Relaxed crystal structures

Co2TaGa (Fm-3m), relaxed in PBE:
{"group": "Fm-3m", "cell": {"a": 5.956}, "sites": [["Co", "8c", 0.25, 0.25, 0.25], ["Ta", "4a", 0, 0, 0], ["Ga", "4b", 0.5, 0.5, 0.5]]}

Fe3Ga (Fm-3m), relaxed in PBE:
{"group": "Fm-3m", "cell": {"a": 5.758}, "sites": [["Fe", "8c", 0.25, 0.25, 0.25], ["Fe", "4a", 0, 0, 0], ["Ga", "4b", 0.5, 0.5, 0.5]]}

Fe3Ni (Fm-3m), relaxed in PBE:
{"group": "Fm-3m", "cell": {"a": 5.715}, "sites": [["Fe", "8c", 0.25, 0.25, 0.25], ["Fe", "4a", 0, 0, 0], ["Ni", "4b", 0.5, 0.5, 0.5]]}

MnFe2Co (Fm-3m), relaxed in PBE:
{"group": "Fm-3m", "cell": {"a": 5.67}, "sites": [["Fe", "8c", 0.25, 0.25, 0.25], ["Mn", "4a", 0, 0, 0], ["Co", "4b", 0.5, 0.5, 0.5]]}
